Relaxed structures: AuGaSe2

One point defect at a time was put into AuGaSe2: Ga vacancy; Se vacancy (site 2 of 2); Au vacancy. The perfect cell has 32 atoms. Its lattice was held, and the atoms relaxed.

AuGaSe2 (Cc), relaxed in PBEsol:
{"group": "Cc", "cell": {"a": 8.966, "b": 8.749, "c": 6.402, "beta": 131.73}, "sites": [["Au", "4a", 0.4999, 0.4838, 0.4994], ["Ga", "4a", 0.4066, 0.1177, 0.0331], ["Se", "4a", 0.2375, 0.3304, 0.6964], ["Se", "4a", 0.3291, 0.1391, 0.3286]]}

A neutral Ga vacancy in AuGaSe2 (Cc), 32-atom cell, spin-polarized, relaxed in PBEsol:
31
Lattice="-8.9654 0 -0.0594 -0.379 0 -9.559 -4.2932 -8.7488 4.7498" pbc="T T T"
Se -3.947 -1.676 -8.471
Se -8.238 -1.371 -8.131
Au -2.428 -0.21 -7.222
Se -5.462 -2.335 -6.59
Se -10.552 -3.219 -6.356
Se -10.51 -7.353 -5.591
Ga -3.675 -3.228 -5.061
Au -4.832 -8.704 -4.772
Ga -8.274 -7.937 -4.714
Au -9.212 -4.347 -4.672
Se -3.996 -5.455 -4.102
Se -8.358 -1.18 -3.985
Se -3.717 -1.378 -3.482
Se -8.128 -5.939 -3.24
Ga -5.86 -5.372 -2.573
Ga -1.448 -1.059 -2.616
Au -11.337 -4.715 -2.414
Au -6.972 -0.167 -2.238
Se -10.616 -7.403 -1.768
Se -6.053 -3.165 -1.55
Se -10.324 -2.933 -1.069
Se -5.744 -7.259 -1.006
Au -9.023 -8.476 -0.256
Ga -12.421 -7.691 -0.275
Au -4.425 -4.308 -0.064
Ga -8.05 -3.241 -0.092
Se -8.104 -5.549 0.872
Se -3.407 -5.911 1.501
Au -6.376 -4.208 2.065
Ga -10.076 -5.516 2.286
Se -6.049 -7.645 3.265

A neutral Se vacancy (site 2 of 2) in AuGaSe2 (Cc), 32-atom cell, relaxed in PBEsol:
31
Lattice="-8.9654 0 -0.0594 -0.379 0 -9.559 -4.2932 -8.7488 4.7498" pbc="T T T"
Se -8.092 -1.438 -8.221
Se -3.543 -0.756 -8.149
Ga -5.812 -0.936 -7.262
Se -10.733 -3.343 -6.56
Se -5.955 -2.931 -5.818
Ga -3.696 -3.408 -5.023
Au -13.549 -8.578 -4.877
Ga -8.167 -7.669 -4.927
Au -9.11 -4.174 -4.923
Se -8.5 -1.225 -4.06
Se -3.847 -5.625 -3.971
Se -8.171 -5.786 -3.378
Se -3.666 -1.546 -3.412
Ga -5.854 -5.545 -2.585
Ga -1.438 -1.061 -2.531
Au -6.927 -0.226 -2.455
Au -11.324 -4.528 -2.411
Au -5.944 -8.044 -2.027
Se -6.085 -3.237 -1.679
Se -10.674 -7.513 -1.55
Se -10.324 -2.877 -0.941
Ga -12.924 -7.794 -0.583
Au -4.637 -4.487 -0.169
Ga -8.024 -3.334 -0.225
Au -9.234 -8.631 0.105
Se -8.172 -5.636 0.668
Se -3.566 -6.083 1.303
Ga -10.213 -5.602 2.012
Au -6.663 -4.516 2.256
Se -5.844 -7.562 3.196
Se -10.064 -7.374 3.732

A neutral Au vacancy in AuGaSe2 (Cc), 32-atom cell, relaxed in PBEsol:
31
Lattice="-8.9654 0 -0.0594 -0.379 0 -9.559 -4.2932 -8.7488 4.7498" pbc="T T T"
Se -4.041 -1.21 -8.78
Se -8.297 -1.543 -8.162
Ga -6.033 -1.03 -7.408
Au -2.534 -0.086 -7.196
Au -7.193 -4.489 -6.976
Se -10.719 -3.205 -6.414
Se -5.973 -2.822 -5.706
Ga -8.163 -7.716 -5.022
Ga -3.713 -3.358 -4.961
Au -4.686 -8.668 -4.805
Au -9.186 -4.276 -4.813
Se -3.891 -5.604 -4.001
Se -8.357 -1.18 -4.037
Se -8.049 -5.872 -3.38
Se -3.616 -1.512 -3.318
Au -11.159 -4.552 -2.62
Ga -1.337 -1.04 -2.559
Ga -5.803 -5.318 -2.523
Au -6.807 -0.191 -2.413
Se -10.492 -7.557 -1.629
Se -5.928 -3.189 -1.455
Se -10.209 -2.948 -1.061
Se -5.768 -7.23 -0.972
Ga -12.468 -7.644 -0.201
Ga -7.944 -3.411 -0.247
Au -8.976 -8.631 -0.016
Se -8.198 -5.599 0.885
Se -3.452 -5.598 1.096
Ga -10.304 -5.46 2.098
Se -5.794 -7.53 3.16
Se -10.069 -7.278 3.773
